Relaxed structures from a DFT study of these cases:
- the reaction [C2H3O2]* + MoF6 → F* + [C2H3O2]MoF5 at a full inhibitor layer of acetic acid (bound by AcOH + OH* → C2H3O2* + H2O; 3.4 per nm²), less one molecule per cell, on amorphous SiO2 with 4.1 OH per nm²
- MoF6 adsorbed on a full inhibitor layer of acetic acid (bound by AcOH + OH* → C2H3O2* + H2O; 3.4 per nm²), less one molecule per cell, on amorphous SiO2 with 4.1 OH per nm²
- the reaction O-H* + MoF6 → O-MoF5* + HF at a full inhibitor layer of acetic acid (bound by AcOH + OH* → C2H3O2* + H2O; 3.4 per nm²), less one molecule per cell, on amorphous SiO2 with 4.1 OH per nm²
- the reaction MoF6 → MoF5* + F* at a full inhibitor layer of acetic acid (bound by AcOH + OH* → C2H3O2* + H2O; 3.4 per nm²), less one molecule per cell, on amorphous SiO2 with 4.1 OH per nm²
- the reaction MoF6 → MoF5* + F* at a full inhibitor layer of acetic acid (bound by AcOH + OH* → C2H3O2* + H2O; 3.4 per nm²) on amorphous SiO2 with 4.1 OH per nm²
- the reaction O-H* + MoF6 → O-MoF5* + HF at a full inhibitor layer of acetic acid (bound by AcOH + OH* → C2H3O2* + H2O; 3.4 per nm²) on amorphous SiO2 with 4.1 OH per nm²
- the reaction [C2H3O2]* + MoF6 → F* + [C2H3O2]MoF5 at a full inhibitor layer of acetic acid (bound by AcOH + OH* → C2H3O2* + H2O; 3.4 per nm²) on amorphous SiO2 with 4.1 OH per nm²
- MoF6 adsorbed on a full inhibitor layer of acetic acid (bound by AcOH + OH* → C2H3O2* + H2O; 3.4 per nm²) on amorphous SiO2 with 4.1 OH per nm²

They can include metastable forms and reference structures, such as a clean host or a free molecule. Learned potentials proposed many of the starting structures, and made any amorphous part.

A slab (C10H22O65Si29), relaxed in r2SCAN+rVV10 with the first 34 atoms held:
126
Lattice="12.0481 0 0 -0.1842 12.0409 0 0 0 27.5" pbc="T T F"
H 6.495 8.504 6
H 1.397 2.37 6.221
H 5.891 4.253 6.189
H 11.44 11.547 6.235
O 0.269 11.591 6.618
O 0.771 2.226 6.933
O 8.161 3.645 7.092
H 10.633 4.226 7.212
Si 6.606 3.958 7.436
Si 6.571 8.685 7.449
Si 0.771 0.764 7.654
O 7.192 10.182 7.743
H 2.94 4.14 7.884
Si 9.444 3.98 8.027
O 5.941 2.668 8.148
O 7.549 7.546 8.092
O 5.076 8.57 8.086
O 2.237 0.405 8.21
O 6.488 5.182 8.481
O 9.145 0.083 8.704
O 11.695 0.874 8.784
O 9.067 5.368 8.81
O 3.884 10.753 8.875
O 9.703 2.679 8.951
Si 7.654 6.183 8.968
Si 7.948 10.878 9
Si 3.326 0.06 9.347
Si 10.2 1.178 9.301
Si 4.285 9.267 9.312
O 8.806 9.659 9.647
O 2.968 8.441 9.835
O 6.863 11.426 10.101
O 5.329 9.28 10.562
O 2.308 11.819 10.685
Si 3.005 4.296 9.329
O 3.003 5.891 9.473
O 4.472 1.164 9.659
Si 5.353 2.519 9.656
O 4.375 3.748 9.989
O 1.797 3.575 10.137
O 7.306 6.46 10.515
Si 2.844 7.024 10.583
O 6.543 2.644 10.761
O 10.337 1.104 10.908
Si 9.2 9.481 11.215
O 1.408 6.783 11.301
O 10.686 10.002 11.487
O 11.747 3.279 11.573
O 4.132 7.038 11.587
Si 1.32 3.307 11.667
O 9.013 7.968 11.733
Si 7.104 11.487 11.713
O 9.05 3.179 11.762
Si 10.464 2.372 11.923
Si 7.674 7.084 11.95
Si 4.974 8.403 11.927
Si 7.602 2.467 11.965
Si 2.001 0.284 12.137
O 7.906 0.885 12.077
O 8.189 10.376 12.091
O 1.974 1.918 12.215
O 0.306 11.819 12.304
O 6.412 7.947 12.52
O 1.755 4.571 12.614
O 5.872 11.271 12.744
Si 1.213 6.102 12.774
Si 11.417 10.621 12.787
O 4.009 9.243 12.906
O 7.993 5.919 13.012
O 2.754 11.586 13.226
O 10.735 1.834 13.421
O 7.054 2.877 13.443
O 11.748 6.066 13.388
O 0.22 9.379 13.37
O 1.946 7.224 13.707
H 5.401 5.297 13.802
O 10.334 11.261 13.845
Si 3.356 10.28 13.974
Si 10.223 0.707 14.441
Si 1.145 8.49 14.36
Si 5.886 11.383 14.385
Si 8.542 5.698 14.51
O 9.198 4.23 14.613
H 4.101 6.121 14.716
O 6.126 0.888 14.803
O 8.699 1.096 14.808
Si 7.327 1.953 14.756
C 5.059 5.613 14.791
Si 11.281 6.511 14.89
O 9.697 6.8 14.869
O 2.274 9.499 14.905
O 7.172 10.501 14.915
O 4.523 10.774 14.96
O 0.976 0.277 15.236
H 4.954 4.703 15.387
C 6.077 6.502 15.42
O 0.081 7.81 15.396
H 9.427 3.902 15.507
O 1.588 4.921 15.525
O 7.316 5.898 15.567
H 9.419 9.584 15.706
O 5.898 7.611 15.83
O 10.948 0.764 15.93
O 11.483 5.304 16.011
C 0.179 0.363 16.135
O 7.118 2.841 16.126
C 0.614 4.662 16.186
C 7.576 10.527 16.218
H 8.211 8.538 16.43
C 8.655 9.534 16.482
O 7.089 11.279 17.023
O 9.113 3.222 17.085
C 7.912 3.087 17.179
H 11.677 3.051 17.163
H 1.429 3.019 17.255
C 0.539 3.642 17.272
H 9.078 9.701 17.468
C 0.446 0.023 17.564
H 1.332 11.979 17.733
H 11.836 11.102 17.775
H -0.008 0.756 18.229
H 0.466 4.158 18.232
H 6.377 3.972 18.332
C 7.141 3.203 18.449
H 6.626 2.259 18.636
H 7.804 3.448 19.273

A slab (C10H22O65Si29), relaxed in r2SCAN+rVV10 with the first 34 atoms held:
126
Lattice="12.0481 0 0 -0.1842 12.0409 0 0 0 27.5" pbc="T T F"
H 6.495 8.504 6
H 1.397 2.37 6.221
H 5.891 4.253 6.189
H 11.44 11.547 6.235
O 0.269 11.591 6.618
O 0.771 2.226 6.933
O 8.161 3.645 7.092
H 10.633 4.226 7.212
Si 6.606 3.958 7.436
Si 6.571 8.685 7.449
Si 0.771 0.764 7.654
O 7.192 10.182 7.743
H 2.94 4.14 7.884
Si 9.444 3.98 8.027
O 5.941 2.668 8.148
O 7.549 7.546 8.092
O 5.076 8.57 8.086
O 2.237 0.405 8.21
O 6.488 5.182 8.481
O 9.145 0.083 8.704
O 11.695 0.874 8.784
O 9.067 5.368 8.81
O 3.884 10.753 8.875
O 9.703 2.679 8.951
Si 7.654 6.183 8.968
Si 7.948 10.878 9
Si 3.326 0.06 9.347
Si 10.2 1.178 9.301
Si 4.285 9.267 9.312
O 8.806 9.659 9.647
O 2.968 8.441 9.835
O 6.863 11.426 10.101
O 5.329 9.28 10.562
O 2.308 11.819 10.685
Si 3 4.298 9.33
O 2.991 5.893 9.474
O 4.472 1.165 9.661
Si 5.352 2.523 9.657
O 4.372 3.751 9.985
O 1.795 3.579 10.142
O 7.302 6.467 10.511
Si 2.842 7.025 10.586
O 6.538 2.652 10.77
O 10.333 1.102 10.909
Si 9.207 9.483 11.212
O 1.409 6.786 11.314
O 10.696 10 11.476
O 11.742 3.274 11.573
O 4.135 7.036 11.582
Si 1.315 3.309 11.67
O 9.016 7.973 11.728
Si 7.11 11.488 11.711
O 9.046 3.178 11.776
Si 10.459 2.369 11.925
Si 7.681 7.079 11.946
Si 4.983 8.393 11.924
Si 7.594 2.472 11.977
Si 2.006 0.288 12.136
O 7.899 0.889 12.072
O 8.202 10.384 12.091
O 1.974 1.92 12.217
O 0.313 11.821 12.306
O 6.422 7.946 12.52
O 1.736 4.569 12.628
Si 1.208 6.103 12.787
Si 11.427 10.615 12.777
O 5.886 11.261 12.753
O 4.016 9.239 12.903
O 8.049 5.904 12.976
O 2.766 11.591 13.225
O 10.734 1.831 13.425
O 11.739 6.08 13.402
O 0.235 9.376 13.358
O 7.054 2.863 13.462
O 1.946 7.221 13.72
O 10.339 11.248 13.832
Si 3.357 10.277 13.963
Si 10.226 0.692 14.432
Si 1.147 8.49 14.361
Si 5.889 11.379 14.388
Si 8.525 5.745 14.503
O 9.11 4.264 14.703
O 6.126 0.876 14.82
O 8.692 1.049 14.784
Si 7.335 1.939 14.772
Si 11.269 6.531 14.902
O 9.684 6.835 14.877
O 2.281 9.498 14.902
O 7.166 10.483 14.943
O 4.532 10.747 14.96
O 0.965 0.184 15.255
O 7.149 6.132 15.346
O 0.074 7.83 15.402
H 9.372 3.959 15.597
O 1.572 4.964 15.577
H 9.529 9.768 15.746
O 10.947 0.736 15.925
O 11.455 5.325 16.024
C 0.163 0.303 16.145
O 7.204 2.783 16.175
C 0.59 4.699 16.225
C 7.608 10.548 16.226
H 8.393 8.577 16.31
C 8.733 9.6 16.473
H 4.87 5.766 16.575
C 6.977 6.014 16.678
H 5.39 7.425 16.767
O 7.122 11.293 17.041
O 9.256 2.988 17.063
H 11.699 3.033 17.138
C 5.594 6.402 17.09
C 8.075 2.783 17.216
C 0.505 3.687 17.316
H 1.436 3.129 17.373
O 7.859 5.636 17.413
H 9.1 9.713 17.489
C 0.23 12.032 17.585
H 1.25 11.68 17.713
H 11.568 11.274 17.919
H 0.238 0.879 18.191
H 5.483 6.316 18.166
H 0.307 4.198 18.26
H 7.096 1.449 18.501
C 7.411 2.496 18.515
H 6.517 3.11 18.614
H 8.099 2.675 19.335

A slab (C10F6H22MoO65Si29), relaxed in r2SCAN+rVV10 with the first 34 atoms held:
133
Lattice="12.0481 0 0 -0.1842 12.0409 0 0 0 30" pbc="T T F"
H 6.495 8.504 6
H 1.397 2.37 6.221
H 5.891 4.253 6.189
H 11.44 11.547 6.235
O 0.269 11.591 6.618
O 0.771 2.226 6.933
O 8.161 3.645 7.092
H 10.633 4.226 7.212
Si 6.606 3.958 7.436
Si 6.571 8.685 7.449
Si 0.771 0.764 7.654
O 7.192 10.182 7.744
H 2.94 4.14 7.884
Si 9.444 3.98 8.027
O 5.941 2.668 8.148
O 7.549 7.546 8.092
O 5.076 8.57 8.086
O 2.237 0.405 8.21
O 6.488 5.182 8.481
O 9.145 0.083 8.704
O 11.695 0.874 8.784
O 9.067 5.368 8.81
O 3.884 10.753 8.875
O 9.703 2.679 8.951
Si 7.654 6.183 8.968
Si 7.948 10.878 9.001
Si 3.326 0.06 9.346
Si 10.2 1.178 9.301
Si 4.285 9.267 9.312
O 8.806 9.659 9.647
O 2.968 8.441 9.835
O 6.863 11.426 10.101
O 5.329 9.28 10.562
O 2.308 11.819 10.685
Si 2.947 4.308 9.347
Si 5.321 2.541 9.643
O 2.83 5.887 9.591
O 4.45 1.181 9.654
O 4.344 3.778 9.965
O 1.764 3.543 10.153
O 7.254 6.502 10.48
O 6.504 2.658 10.743
Si 2.807 7.067 10.668
O 10.347 1.123 10.912
Si 9.24 9.446 11.226
O 11.64 3.381 11.52
O 1.426 6.974 11.524
O 4.142 7.038 11.607
O 10.741 9.89 11.632
Si 1.21 3.358 11.668
O 8.992 7.927 11.739
Si 7.142 11.475 11.706
O 8.974 3.185 11.784
Si 10.409 2.415 11.906
Si 7.636 7.057 11.931
Si 4.998 8.403 11.908
O 7.897 0.893 12.043
Si 7.527 2.459 11.965
Si 2.032 0.296 12.149
O 8.254 10.39 12.072
O 1.759 1.912 12.212
O 6.424 7.966 12.519
O 1.621 4.644 12.615
O 0.516 11.528 12.573
O 4.01 9.306 12.785
O 5.953 11.213 12.767
O 7.816 5.761 12.872
Si 1.082 6.174 12.912
Si 11.389 10.512 12.997
O 3.053 11.878 13.136
O 11.546 6.058 13.339
O 10.761 1.896 13.396
O 6.883 2.826 13.413
Si 3.487 10.452 13.789
O 10.266 11.348 13.837
O 11.89 9.235 13.888
O 1.659 7.226 14.044
Si 10.202 0.793 14.423
Si 8.165 5.408 14.4
Si 5.99 11.33 14.408
O 2.215 9.836 14.495
O 8.868 3.963 14.585
Si 1.164 8.66 14.643
O 8.665 1.156 14.723
O 6.128 0.828 14.823
Si 7.266 1.964 14.753
Si 10.882 6.147 14.809
O 9.314 6.466 14.843
H 4.182 5.516 14.856
O 7.29 10.491 14.947
O 4.617 10.678 14.912
O 6.81 5.45 15.316
O 1.366 4.795 15.429
O 6.323 7.64 15.419
H 9.181 3.764 15.506
C 5.947 6.503 15.486
F 11.442 7.385 15.614
C 4.555 6.037 15.741
H 9.691 9.653 15.688
O 11.201 4.854 15.775
O 10.934 0.941 15.884
H 3.913 6.88 15.973
C 0.412 4.422 16.064
H 8.433 8.521 16.128
O 0.129 11.257 16.061
O 7.033 2.713 16.202
C 7.836 10.545 16.193
O 1.274 8.553 16.314
C 8.866 9.487 16.385
H 4.541 5.313 16.556
C 11.434 12.039 16.593
O 7.512 11.379 17.002
H 1.274 2.809 17.137
O 9.039 3.185 17.085
C 7.881 2.844 17.234
C 0.439 3.5 17.23
H 11.537 2.985 17.325
H 9.236 9.492 17.405
C 11.303 0.066 18.049
F 0.794 6.613 18.009
H 0.591 4.114 18.122
F 3.078 7.849 18.127
Mo 1.317 8.394 18.107
F 11.594 8.909 18.246
H 10.087 11.767 18.184
H 11.34 1.095 18.403
F 1.851 10.132 18.393
C 7.253 2.525 18.543
H 7.064 1.449 18.561
H 6.288 3.023 18.625
H 11.794 11.474 18.614
H 7.91 2.807 19.36
F 1.286 8.171 19.948

A slab (C10F6H22MoO65Si29), relaxed in r2SCAN+rVV10 with the first 34 atoms held:
133
Lattice="12.0481 0 0 -0.1842 12.0409 0 0 0 30" pbc="T T F"
H 6.495 8.504 6
H 1.397 2.37 6.221
H 5.891 4.253 6.189
H 11.44 11.547 6.235
O 0.269 11.591 6.618
O 0.771 2.226 6.933
O 8.161 3.645 7.092
H 10.633 4.226 7.212
Si 6.606 3.958 7.436
Si 6.571 8.685 7.449
Si 0.771 0.764 7.654
O 7.192 10.182 7.744
H 2.94 4.14 7.884
Si 9.444 3.98 8.027
O 5.941 2.668 8.148
O 7.549 7.546 8.092
O 5.076 8.57 8.086
O 2.237 0.405 8.21
O 6.488 5.182 8.481
O 9.145 0.083 8.704
O 11.695 0.874 8.784
O 9.067 5.368 8.81
O 3.884 10.753 8.875
O 9.703 2.679 8.951
Si 7.654 6.183 8.968
Si 7.948 10.878 9.001
Si 3.326 0.06 9.346
Si 10.2 1.178 9.301
Si 4.285 9.267 9.312
O 8.806 9.659 9.647
O 2.968 8.441 9.835
O 6.863 11.426 10.101
O 5.329 9.28 10.562
O 2.308 11.819 10.685
Si 2.947 4.307 9.347
Si 5.321 2.541 9.642
O 2.832 5.887 9.589
O 4.45 1.181 9.654
O 4.343 3.776 9.966
O 1.762 3.547 10.157
O 7.252 6.504 10.478
O 6.505 2.657 10.741
Si 2.808 7.066 10.666
O 10.347 1.121 10.913
Si 9.239 9.447 11.227
O 11.641 3.375 11.529
O 1.425 6.971 11.521
O 4.143 7.036 11.605
O 10.738 9.893 11.635
Si 1.21 3.356 11.672
O 8.992 7.927 11.738
Si 7.14 11.475 11.706
O 8.975 3.183 11.785
Si 10.408 2.41 11.912
Si 7.635 7.057 11.929
Si 4.998 8.402 11.907
O 7.895 0.892 12.047
Si 7.528 2.459 11.965
Si 2.031 0.295 12.15
O 8.251 10.389 12.072
O 1.763 1.912 12.214
O 6.424 7.965 12.52
O 1.618 4.642 12.621
O 0.51 11.532 12.568
O 4.011 9.305 12.782
O 5.949 11.213 12.765
O 7.814 5.759 12.868
Si 1.077 6.174 12.908
Si 11.386 10.517 13
O 3.05 11.874 13.137
O 11.54 6.06 13.333
O 10.753 1.889 13.403
O 6.882 2.831 13.41
Si 3.488 10.449 13.789
O 10.26 11.346 13.842
O 11.89 9.24 13.89
O 1.654 7.222 14.042
Si 10.19 0.789 14.432
Si 8.159 5.415 14.397
Si 5.987 11.332 14.405
O 2.221 9.823 14.493
O 8.865 3.972 14.588
Si 1.162 8.658 14.639
O 8.655 1.161 14.736
O 6.119 0.832 14.813
Si 7.255 1.968 14.752
H 4.19 5.529 14.792
Si 10.873 6.157 14.802
O 9.306 6.479 14.833
O 7.294 10.501 14.942
O 4.617 10.676 14.912
O 6.805 5.462 15.312
O 6.31 7.65 15.438
H 9.173 3.772 15.509
O 1.357 4.809 15.455
C 5.936 6.511 15.478
F 11.434 7.397 15.604
C 4.541 6.036 15.695
O 11.188 4.868 15.774
H 9.69 9.728 15.763
O 10.901 0.929 15.909
H 3.889 6.872 15.927
O 0.245 11.37 15.947
C 0.396 4.445 16.084
H 8.458 8.547 16.146
O 7.009 2.727 16.193
C 7.784 10.547 16.213
O 1.27 8.549 16.311
C 8.847 9.526 16.428
C 11.731 0.059 16.545
H 4.512 5.296 16.495
O 7.389 11.348 17.023
O 9.005 3.201 17.097
H 1.274 2.887 17.224
C 7.842 2.875 17.234
H 11.523 2.987 17.318
C 0.407 3.541 17.264
H 9.175 9.531 17.463
C 11.564 0.11 18.028
F 0.672 6.667 18.041
F 3.034 7.736 18.118
Mo 1.318 8.408 18.105
H 0.479 4.171 18.154
F 11.638 9.053 18.241
H 10.518 11.527 18.282
H 11.341 1.118 18.368
F 1.986 10.104 18.359
C 7.186 2.597 18.539
H 0.211 11.745 18.519
H 6.958 1.528 18.572
H 6.237 3.13 18.6
H 7.84 2.869 19.361
F 1.279 8.223 19.949

A slab (C10H22O65Si29), relaxed in r2SCAN+rVV10 with the first 34 atoms held:
126
Lattice="12.0481 0 0 -0.1842 12.0409 0 0 0 27.5" pbc="T T F"
H 6.495 8.504 6
H 1.397 2.37 6.221
H 5.891 4.253 6.189
H 11.44 11.547 6.235
O 0.269 11.591 6.618
O 0.771 2.226 6.933
O 8.161 3.645 7.092
H 10.633 4.226 7.212
Si 6.606 3.958 7.436
Si 6.571 8.685 7.449
Si 0.771 0.764 7.654
O 7.192 10.182 7.743
H 2.94 4.14 7.884
Si 9.444 3.98 8.027
O 5.941 2.668 8.148
O 7.549 7.546 8.092
O 5.076 8.57 8.086
O 2.237 0.405 8.21
O 6.488 5.182 8.481
O 9.145 0.083 8.704
O 11.695 0.874 8.784
O 9.067 5.368 8.81
O 3.884 10.753 8.875
O 9.703 2.679 8.951
Si 7.654 6.183 8.968
Si 7.948 10.878 9
Si 3.326 0.06 9.347
Si 10.2 1.178 9.301
Si 4.285 9.267 9.312
O 8.806 9.659 9.647
O 2.968 8.441 9.835
O 6.863 11.426 10.101
O 5.329 9.28 10.562
O 2.308 11.819 10.685
Si 3.007 4.304 9.331
O 3.022 5.9 9.468
O 4.473 1.163 9.662
Si 5.356 2.519 9.66
O 4.374 3.746 9.988
O 1.795 3.606 10.152
O 7.312 6.462 10.521
Si 2.849 7.024 10.586
O 6.535 2.644 10.78
O 10.349 1.107 10.903
Si 9.206 9.473 11.21
O 1.42 6.769 11.308
O 10.7 9.999 11.442
O 11.75 3.291 11.583
O 4.135 7.046 11.593
O 9.052 3.183 11.742
Si 1.322 3.33 11.682
O 9.013 7.965 11.742
Si 7.117 11.486 11.711
Si 10.467 2.378 11.917
Si 4.975 8.411 11.924
Si 7.614 2.462 11.969
Si 7.67 7.081 11.963
Si 2.007 0.306 12.128
O 7.924 0.881 12.061
O 8.202 10.374 12.088
O 1.983 1.933 12.206
O 0.317 11.84 12.339
O 6.413 7.965 12.523
O 1.768 4.575 12.646
Si 11.431 10.603 12.746
Si 1.235 6.111 12.796
O 5.894 11.273 12.756
O 4.006 9.27 12.89
O 7.963 5.925 13.042
O 0.275 9.375 13.286
O 2.75 11.634 13.252
O 10.721 1.804 13.395
O 11.775 6.083 13.412
O 7.106 2.844 13.469
O 1.979 7.248 13.704
O 10.343 11.214 13.805
Si 3.363 10.306 13.96
H 5.587 4.75 14.134
H 5.23 6.457 14.301
Si 1.161 8.511 14.332
Si 10.265 0.662 14.417
Si 5.91 11.377 14.397
O 9.285 4.249 14.546
Si 8.581 5.698 14.517
O 6.164 0.874 14.835
O 8.733 1.001 14.802
Si 7.393 1.911 14.778
C 5.237 5.507 14.839
O 9.708 6.835 14.839
Si 11.292 6.551 14.902
O 2.268 9.545 14.89
O 7.162 10.452 14.938
O 4.534 10.773 14.956
H 4.234 5.272 15.186
H 9.578 3.892 15.409
O 0.074 7.881 15.364
O 0.385 2.445 15.729
O 1.662 5.255 15.735
O 7.473 5.902 15.697
H 9.456 9.583 15.716
O 11.115 0.625 15.822
C 6.168 5.608 16.002
O 7.285 2.808 16.144
O 11.508 5.435 16.101
C 7.612 10.512 16.228
C 0.031 1.451 16.303
H 8.266 8.507 16.411
C 0.724 5.083 16.47
C 8.686 9.512 16.485
O 9.352 3.057 16.983
O 7.161 11.294 17.025
C 8.162 2.932 17.17
O 5.86 5.493 17.154
H 0.807 11.977 17.433
H 9.106 9.666 17.474
C 0.577 0.933 17.593
C 0.778 4.564 17.865
H 1.346 1.597 17.973
H 1.728 4.069 18.037
H 11.983 3.902 18.053
H 11.814 0.831 18.316
C 7.486 2.928 18.492
H 6.746 3.731 18.5
H 0.688 5.417 18.544
H 6.952 1.984 18.61
H 8.213 3.063 19.286

A slab (C10H22O65Si29), relaxed in r2SCAN+rVV10 with the first 34 atoms held:
126
Lattice="12.0481 0 0 -0.1842 12.0409 0 0 0 27.5" pbc="T T F"
H 6.495 8.504 6
H 1.397 2.37 6.221
H 5.891 4.253 6.189
H 11.44 11.547 6.235
O 0.269 11.591 6.618
O 0.771 2.226 6.933
O 8.161 3.645 7.092
H 10.633 4.226 7.212
Si 6.606 3.958 7.436
Si 6.571 8.685 7.449
Si 0.771 0.764 7.654
O 7.192 10.182 7.743
H 2.94 4.14 7.884
Si 9.444 3.98 8.027
O 5.941 2.668 8.148
O 7.549 7.546 8.092
O 5.076 8.57 8.086
O 2.237 0.405 8.21
O 6.488 5.182 8.481
O 9.145 0.083 8.704
O 11.695 0.874 8.784
O 9.067 5.368 8.81
O 3.884 10.753 8.875
O 9.703 2.679 8.951
Si 7.654 6.183 8.968
Si 7.948 10.878 9
Si 3.326 0.06 9.347
Si 10.2 1.178 9.301
Si 4.285 9.267 9.312
O 8.806 9.659 9.647
O 2.968 8.441 9.835
O 6.863 11.426 10.101
O 5.329 9.28 10.562
O 2.308 11.819 10.685
Si 3.003 4.305 9.332
O 3.006 5.9 9.474
O 4.471 1.165 9.663
Si 5.354 2.522 9.661
O 4.373 3.75 9.984
O 1.795 3.605 10.157
O 7.306 6.473 10.511
Si 2.847 7.027 10.591
O 6.528 2.649 10.787
O 10.344 1.104 10.904
Si 9.212 9.482 11.207
O 1.418 6.78 11.322
O 10.708 10.005 11.439
O 11.745 3.287 11.577
O 4.136 7.043 11.591
O 9.047 3.186 11.749
Si 1.316 3.328 11.685
O 9.023 7.974 11.731
Si 7.119 11.489 11.711
Si 10.46 2.378 11.913
Si 7.686 7.081 11.949
Si 4.987 8.399 11.926
Si 7.605 2.47 11.981
Si 2.013 0.305 12.13
O 7.916 0.887 12.063
O 8.211 10.384 12.088
O 1.982 1.932 12.209
O 0.325 11.837 12.349
O 6.426 7.951 12.521
O 1.746 4.575 12.654
Si 11.435 10.602 12.748
Si 1.221 6.112 12.802
O 5.9 11.269 12.762
O 4.016 9.261 12.894
O 8.046 5.901 12.976
O 0.268 9.367 13.296
O 2.758 11.627 13.251
O 10.715 1.813 13.395
O 11.763 6.082 13.433
O 7.11 2.846 13.486
O 1.965 7.233 13.729
O 10.348 11.217 13.804
Si 3.367 10.297 13.958
Si 1.155 8.506 14.346
Si 10.268 0.667 14.413
Si 5.909 11.379 14.401
Si 8.562 5.72 14.49
O 9.205 4.256 14.642
O 6.168 0.874 14.845
O 8.734 0.984 14.8
Si 7.401 1.911 14.789
Si 11.277 6.556 14.922
O 9.689 6.841 14.862
O 2.268 9.541 14.892
O 7.167 10.461 14.952
O 4.536 10.768 14.959
O 7.187 6.027 15.367
O 0.062 7.885 15.382
H 9.541 3.95 15.507
O 0.518 2.364 15.642
O 11.128 0.639 15.813
H 9.551 9.795 15.75
O 1.653 5.301 15.946
O 11.467 5.42 16.104
C 0.115 1.405 16.241
O 7.328 2.76 16.193
C 7.618 10.533 16.235
H 8.437 8.575 16.304
C 8.759 9.603 16.475
C 0.65 5.064 16.566
H 4.986 5.516 16.71
C 7.077 5.897 16.705
H 5.409 7.205 16.858
O 9.429 2.884 16.987
O 7.126 11.274 17.049
C 8.245 2.755 17.196
C 5.694 6.202 17.18
O 8.011 5.57 17.398
H 0.691 11.855 17.434
C 0.662 0.879 17.531
H 9.127 9.718 17.49
H 1.562 1.42 17.808
C 0.567 4.436 17.917
H 11.759 3.767 17.97
H 1.496 3.92 18.141
H 11.949 0.989 18.306
H 5.642 6.124 18.261
C 7.621 2.559 18.532
H 7.279 1.521 18.588
H 6.747 3.202 18.629
H 0.409 5.232 18.649
H 8.34 2.765 19.318

A slab (C10F6H22MoO65Si29), relaxed in r2SCAN+rVV10 with the first 34 atoms held:
133
Lattice="12.0481 0 0 -0.1842 12.0409 0 0 0 30" pbc="T T F"
H 6.495 8.504 6
H 1.397 2.37 6.221
H 5.891 4.253 6.189
H 11.44 11.547 6.235
O 0.269 11.591 6.618
O 0.771 2.226 6.933
O 8.161 3.645 7.092
H 10.633 4.226 7.212
Si 6.606 3.958 7.436
Si 6.571 8.685 7.449
Si 0.771 0.764 7.654
O 7.192 10.182 7.744
H 2.94 4.14 7.884
Si 9.444 3.98 8.027
O 5.941 2.668 8.148
O 7.549 7.546 8.092
O 5.076 8.57 8.086
O 2.237 0.405 8.21
O 6.488 5.182 8.481
O 9.145 0.083 8.704
O 11.695 0.874 8.784
O 9.067 5.368 8.81
O 3.884 10.753 8.875
O 9.703 2.679 8.951
Si 7.654 6.183 8.968
Si 7.948 10.878 9.001
Si 3.326 0.06 9.346
Si 10.2 1.178 9.301
Si 4.285 9.267 9.312
O 8.806 9.659 9.647
O 2.968 8.441 9.835
O 6.863 11.426 10.101
O 5.329 9.28 10.562
O 2.308 11.819 10.685
Si 3 4.309 9.327
O 3.021 5.904 9.466
O 4.473 1.162 9.661
Si 5.35 2.521 9.657
O 4.362 3.742 9.989
O 1.776 3.627 10.14
O 7.308 6.471 10.517
Si 2.851 7.025 10.587
O 6.534 2.657 10.767
O 10.339 1.107 10.908
Si 9.21 9.483 11.214
O 1.423 6.772 11.315
O 10.695 10.02 11.48
O 11.745 3.281 11.583
O 4.14 7.041 11.591
Si 1.316 3.327 11.669
O 9.012 7.973 11.74
Si 7.112 11.483 11.709
O 9.043 3.178 11.765
Si 10.459 2.373 11.929
Si 4.972 8.412 11.921
Si 7.594 2.47 11.972
Si 7.666 7.092 11.957
Si 2.011 0.305 12.129
O 7.891 0.887 12.068
O 8.212 10.39 12.091
O 2.008 1.935 12.16
O 0.324 11.838 12.349
O 6.414 7.982 12.518
O 1.76 4.569 12.645
O 5.886 11.229 12.739
Si 1.22 6.105 12.795
Si 11.43 10.62 12.788
O 3.986 9.256 12.884
O 7.941 5.927 13.029
O 0.249 9.37 13.326
O 2.762 11.636 13.255
O 10.728 1.825 13.417
O 11.755 6.072 13.399
O 7.047 2.858 13.456
O 1.959 7.225 13.728
O 10.378 11.252 13.874
H 5.4 5.222 13.99
Si 3.352 10.291 13.96
Si 1.143 8.495 14.357
Si 5.914 11.338 14.378
Si 10.247 0.703 14.454
Si 8.525 5.726 14.523
H 5.204 6.893 14.483
O 9.171 4.256 14.613
H 3.416 3.354 14.737
O 6.145 0.845 14.78
O 8.702 1.041 14.779
Si 7.346 1.919 14.76
C 5.134 5.863 14.835
O 9.677 6.848 14.814
O 1.375 1.767 14.929
Si 11.255 6.537 14.888
O 2.261 9.53 14.891
O 7.17 10.429 14.925
O 4.536 10.745 14.949
H 4.121 5.653 15.168
O 0.06 7.839 15.38
H 4.46 2.094 15.508
H 9.368 3.923 15.521
C 2.385 1.719 15.556
C 3.53 2.658 15.563
O 1.526 5.005 15.697
O 7.398 5.994 15.672
H 9.454 9.538 15.706
F 10.991 0.814 15.834
O 11.395 5.36 16.038
C 6.098 5.665 15.96
O 7.158 2.781 16.131
C 7.637 10.518 16.213
C 0.524 4.756 16.326
O 2.584 0.628 16.415
H 3.539 3.219 16.502
H 8.256 8.51 16.458
C 8.696 9.509 16.488
O 7.207 11.332 16.986
H 11.922 2.898 17.075
O 9.148 3.223 17.061
O 5.812 5.306 17.065
C 7.982 2.926 17.203
C 0.397 3.784 17.445
H 9.135 9.691 17.465
F 3.269 10.417 17.596
F 4.861 0.594 17.668
H 1.376 3.504 17.82
Mo 3.134 0.103 18.099
H 11.827 4.199 18.24
H 6.951 1.659 18.517
C 7.292 2.696 18.493
H 6.409 3.334 18.536
F 2.785 1.834 18.672
F 1.269 11.647 18.652
H 7.962 2.902 19.321
F 3.596 11.825 19.791
